Relaxed structures from a DFT study of the reaction HfCl4 → HfCl3* + Cl* (dissociative adsorption) on bare α-quartz SiO2(0001), closed by siloxane bridges

They can include metastable forms and reference structures, such as a clean host or a free molecule. Learned potentials proposed many of the starting structures, and made any amorphous part.

A slab (Cl4H14HfO77Si35), relaxed in r2SCAN+rVV10 with the first 56 atoms held:
131
Lattice="12.8783 0 0 -6.4392 11.153 0 0 0 27.5" pbc="T T F"
O 4.898 0.035 6
H 0.004 0.703 6.009
O 0.299 1.628 6
H 8.283 2.296 6.009
O 8.578 3.221 6
H 3.683 3.89 6.009
O 3.978 4.815 6
H -0.916 5.483 6.009
O -0.621 6.408 6
H 7.363 7.076 6.009
O 7.658 8.001 6
H 2.764 8.669 6.009
O 3.058 9.595 6
H -1.836 10.263 6.009
H 6.634 0.006 6.192
H 2.035 1.599 6.192
H 10.314 3.192 6.192
H 5.714 4.786 6.192
H 1.115 6.379 6.192
H -3.484 7.972 6.192
H 4.794 9.565 6.192
O 7.541 0.274 6.441
O 2.942 1.867 6.441
O -1.658 3.46 6.441
O 6.621 5.053 6.441
O 2.022 6.647 6.441
O -2.578 8.24 6.441
O 5.701 9.833 6.441
Si 4.106 0.968 7.098
Si -0.493 2.562 7.098
Si 7.786 4.155 7.098
Si 3.187 5.748 7.098
Si -1.413 7.341 7.098
Si 6.866 8.935 7.098
Si 2.267 10.528 7.098
O 9.677 0.513 7.697
O 5.077 2.107 7.697
O 0.478 3.7 7.697
O 8.757 5.293 7.697
O 4.157 6.887 7.697
O -0.442 8.48 7.697
O -5.042 10.073 7.697
O -0.869 1.538 8.291
O 7.41 3.131 8.291
O 2.81 4.724 8.291
O -1.789 6.317 8.291
O 6.49 7.911 8.291
O 1.891 9.504 8.291
O -2.709 11.097 8.291
Si 10.744 0.739 8.89
Si 6.144 2.333 8.89
Si 1.545 3.926 8.89
Si -3.054 5.519 8.89
Si 5.225 7.113 8.89
Si 0.625 8.706 8.89
Si -3.974 10.299 8.89
O 6.544 0.881 9.458
O 1.941 2.472 9.456
O 10.228 4.069 9.458
O 5.633 5.662 9.455
O 1.026 7.255 9.459
O -3.566 8.848 9.454
O 4.703 10.441 9.46
O 10.153 1.577 10.133
O 5.547 3.168 10.13
O 0.957 4.762 10.134
O -3.644 6.356 10.133
O 4.636 7.948 10.134
O 0.027 9.54 10.13
O -4.573 11.131 10.131
Si 1.857 1.477 10.715
Si 10.144 3.077 10.72
Si 5.542 4.668 10.714
Si 0.943 6.262 10.72
Si -3.651 7.857 10.716
Si 4.624 9.447 10.721
Si 0.02 11.038 10.717
O 7.708 0.23 11.683
O 0.548 1.585 11.67
O 3.105 1.823 11.681
O 8.831 3.193 11.669
O -1.492 3.426 11.693
O 4.229 4.793 11.658
O 6.787 5.002 11.69
O -0.368 6.365 11.671
O 2.185 6.619 11.692
O 7.912 7.971 11.66
O -2.409 8.209 11.689
O 3.314 9.55 11.673
O 5.867 9.804 11.691
O -1.287 11.148 11.671
Si 7.84 0.313 13.297
Si 0.513 1.432 13.295
Si 3.238 1.91 13.294
Si 8.795 3.025 13.292
Si -1.362 3.503 13.309
Si 4.191 4.625 13.282
Si 6.918 5.094 13.303
Si -0.41 6.213 13.296
Si 2.314 6.691 13.307
Si 7.872 7.807 13.284
Si -2.283 8.287 13.304
Si 3.273 9.397 13.299
Si 5.997 9.876 13.306
Si -1.324 10.996 13.297
O 8.88 1.468 13.675
O 4.275 3.069 13.67
O -0.333 4.662 13.71
O 7.956 6.252 13.679
O 3.348 7.845 13.712
O -1.252 9.444 13.709
O -5.849 11.033 13.709
O 3.77 0.501 13.859
O 6.389 0.602 13.933
O -0.831 2.089 13.861
O 1.787 2.193 13.929
O 7.449 3.679 13.871
O 10.062 3.782 13.94
O 2.845 5.273 13.853
O 5.464 5.375 13.931
O -1.756 6.871 13.857
O 0.861 6.97 13.938
O 6.525 8.457 13.851
O -3.739 8.565 13.931
O 1.926 10.054 13.858
O 4.544 10.154 13.94
Cl 4.991 2.723 16.817
Cl 8.697 1.96 16.9
Cl 7.507 5.558 16.902
Hf 7.045 3.409 17.59
Cl 6.989 3.398 19.887

A slab (Cl4H14HfO77Si35), relaxed in r2SCAN+rVV10 with the first 56 atoms held:
131
Lattice="12.8783 0 0 -6.4392 11.153 0 0 0 27.5" pbc="T T F"
O 4.898 0.035 6
H 0.004 0.703 6.009
O 0.299 1.628 6
H 8.283 2.296 6.009
O 8.578 3.221 6
H 3.683 3.89 6.009
O 3.978 4.815 6
H -0.916 5.483 6.009
O -0.621 6.408 6
H 7.363 7.076 6.009
O 7.658 8.001 6
H 2.764 8.669 6.009
O 3.058 9.595 6
H -1.836 10.263 6.009
H 6.634 0.006 6.192
H 2.035 1.599 6.192
H 10.314 3.192 6.192
H 5.714 4.786 6.192
H 1.115 6.379 6.192
H -3.484 7.972 6.192
H 4.794 9.565 6.192
O 7.541 0.274 6.441
O 2.942 1.867 6.441
O -1.658 3.46 6.441
O 6.621 5.053 6.441
O 2.022 6.647 6.441
O -2.578 8.24 6.441
O 5.701 9.833 6.441
Si 4.106 0.968 7.098
Si -0.493 2.562 7.098
Si 7.786 4.155 7.098
Si 3.187 5.748 7.098
Si -1.413 7.341 7.098
Si 6.866 8.935 7.098
Si 2.267 10.528 7.098
O 9.677 0.513 7.697
O 5.077 2.107 7.697
O 0.478 3.7 7.697
O 8.757 5.293 7.697
O 4.157 6.887 7.697
O -0.442 8.48 7.697
O -5.042 10.073 7.697
O -0.869 1.538 8.291
O 7.41 3.131 8.291
O 2.81 4.724 8.291
O -1.789 6.317 8.291
O 6.49 7.911 8.291
O 1.891 9.504 8.291
O -2.709 11.097 8.291
Si 10.744 0.739 8.89
Si 6.144 2.333 8.89
Si 1.545 3.926 8.89
Si -3.054 5.519 8.89
Si 5.225 7.113 8.89
Si 0.625 8.706 8.89
Si -3.974 10.299 8.89
O 6.547 0.883 9.461
O 1.942 2.472 9.455
O 10.222 4.068 9.462
O 5.631 5.661 9.454
O 1.023 7.254 9.459
O -3.563 8.85 9.455
O 4.708 10.44 9.454
O 10.155 1.575 10.134
O 5.544 3.168 10.129
O 0.95 4.76 10.132
O -3.646 6.357 10.131
O 4.635 7.948 10.134
O 0.037 9.543 10.133
O -4.573 11.131 10.13
Si 1.858 1.477 10.714
Si 10.144 3.074 10.723
Si 5.542 4.667 10.713
Si 0.939 6.259 10.719
Si -3.651 7.858 10.716
Si 4.624 9.449 10.717
Si 0.026 11.042 10.722
O 7.708 0.244 11.694
O 0.549 1.584 11.668
O 3.106 1.824 11.679
O 8.834 3.176 11.677
O -1.49 3.428 11.692
O 4.234 4.793 11.664
O 6.786 5.005 11.686
O -0.37 6.365 11.672
O 2.185 6.606 11.688
O 7.912 7.978 11.659
O -2.409 8.203 11.692
O 3.311 9.563 11.664
O 5.866 9.805 11.689
O -1.286 11.144 11.672
Si 7.835 0.316 13.309
Si 0.514 1.431 13.294
Si 3.238 1.909 13.293
Si 8.795 3.023 13.302
Si -1.36 3.503 13.307
Si 4.195 4.621 13.286
Si 6.924 5.093 13.297
Si -0.407 6.213 13.298
Si 2.318 6.687 13.302
Si 7.871 7.809 13.282
Si -2.284 8.282 13.307
Si 3.271 9.399 13.288
Si 5.994 9.876 13.304
Si -1.328 10.991 13.297
O 8.867 1.471 13.715
O 4.278 3.065 13.673
O -0.328 4.66 13.709
O 7.962 6.252 13.666
O 3.354 7.845 13.685
O -1.253 9.439 13.708
O -5.851 11.032 13.708
O 3.764 0.497 13.855
O 6.381 0.595 13.941
O -0.831 2.087 13.858
O 1.787 2.193 13.927
O 7.449 3.683 13.865
O 10.066 3.78 13.942
O 2.853 5.274 13.859
O 5.47 5.376 13.941
O -1.753 6.868 13.861
O 0.867 6.968 13.937
O 6.523 8.457 13.852
O -3.74 8.564 13.933
O 1.923 10.049 13.852
O 4.541 10.155 13.934
Cl 5.057 3.455 16.831
Cl 7.479 6.374 16.891
Cl 3.741 7.026 16.869
Hf 5.415 5.607 17.567
Cl 5.393 5.56 19.865

A slab (Cl4H14HfO77Si35), relaxed in r2SCAN+rVV10 with the first 56 atoms held:
131
Lattice="12.8783 0 0 -6.4392 11.153 0 0 0 27.5" pbc="T T F"
O 4.898 0.035 6
H 0.004 0.703 6.009
O 0.299 1.628 6
H 8.283 2.296 6.009
O 8.578 3.222 6
H 3.683 3.89 6.009
O 3.978 4.815 6
H -0.916 5.483 6.009
O -0.621 6.408 6
H 7.363 7.076 6.009
O 7.658 8.001 6
H 2.764 8.669 6.009
O 3.058 9.595 6
H -1.836 10.263 6.009
H 6.634 0.006 6.192
H 2.035 1.599 6.192
H 10.314 3.192 6.192
H 5.714 4.786 6.192
H 1.115 6.379 6.192
H -3.484 7.972 6.192
H 4.794 9.565 6.192
O 7.541 0.274 6.441
O 2.942 1.867 6.441
O -1.658 3.46 6.441
O 6.621 5.054 6.441
O 2.022 6.647 6.441
O -2.578 8.24 6.441
O 5.701 9.833 6.441
Si 4.106 0.968 7.098
Si -0.493 2.562 7.098
Si 7.786 4.155 7.098
Si 3.186 5.748 7.098
Si -1.413 7.342 7.098
Si 6.866 8.935 7.098
Si 2.267 10.528 7.098
O 9.677 0.514 7.697
O 5.077 2.107 7.697
O 0.478 3.7 7.697
O 8.757 5.293 7.697
O 4.157 6.887 7.697
O -0.442 8.48 7.697
O -5.042 10.073 7.697
O -0.869 1.538 8.291
O 7.41 3.131 8.291
O 2.81 4.724 8.291
O -1.789 6.317 8.291
O 6.49 7.911 8.291
O 1.891 9.504 8.291
O -2.709 11.097 8.291
Si 10.744 0.739 8.89
Si 6.144 2.333 8.89
Si 1.545 3.926 8.89
Si -3.054 5.519 8.89
Si 5.224 7.113 8.89
Si 0.625 8.706 8.89
Si -3.974 10.299 8.89
O 6.543 0.881 9.459
O 1.944 2.474 9.457
O 10.225 4.067 9.458
O 5.626 5.662 9.459
O 1.022 7.253 9.456
O -3.569 8.848 9.455
O 4.71 10.44 9.453
O 10.155 1.573 10.135
O 5.553 3.17 10.134
O 0.947 4.759 10.131
O -3.644 6.355 10.133
O 4.634 7.949 10.134
O 0.036 9.542 10.134
O -4.569 11.132 10.132
Si 1.86 1.479 10.717
Si 10.144 3.074 10.719
Si 5.542 4.67 10.72
Si 0.937 6.258 10.716
Si -3.653 7.856 10.717
Si 4.624 9.45 10.716
Si 0.023 11.041 10.72
O 7.705 0.245 11.69
O 0.55 1.586 11.67
O 3.106 1.829 11.685
O 8.831 3.178 11.669
O -1.492 3.428 11.691
O 4.235 4.785 11.675
O 6.783 5.023 11.695
O -0.373 6.365 11.668
O 2.184 6.605 11.683
O 7.911 7.966 11.663
O -2.411 8.207 11.69
O 3.31 9.564 11.661
O 5.866 9.803 11.689
O -1.288 11.145 11.671
Si 7.833 0.316 13.305
Si 0.51 1.433 13.295
Si 3.235 1.907 13.299
Si 8.791 3.021 13.293
Si -1.365 3.504 13.306
Si 4.191 4.617 13.298
Si 6.919 5.094 13.309
Si -0.411 6.213 13.294
Si 2.314 6.688 13.296
Si 7.87 7.808 13.287
Si -2.285 8.284 13.305
Si 3.269 9.401 13.285
Si 5.993 9.877 13.305
Si -1.329 10.991 13.296
O 8.868 1.47 13.708
O 4.274 3.062 13.689
O -0.334 4.661 13.709
O 7.95 6.254 13.694
O 3.35 7.846 13.681
O -1.253 9.44 13.71
O -5.854 11.034 13.709
O 3.762 0.493 13.856
O 6.381 0.596 13.938
O -0.835 2.089 13.858
O 1.783 2.192 13.932
O 7.441 3.673 13.85
O 10.059 3.782 13.936
O 2.847 5.277 13.858
O -1.756 6.868 13.858
O 0.863 6.97 13.931
O 6.522 8.459 13.851
O -3.74 8.564 13.933
O 1.922 10.051 13.852
O 4.538 10.155 13.934
O 5.465 5.369 13.957
Cl 4.634 7.714 16.715
Cl 3.973 3.98 16.904
Cl 7.551 5.294 16.88
Hf 5.377 5.696 17.532
Cl 5.35 5.815 19.826
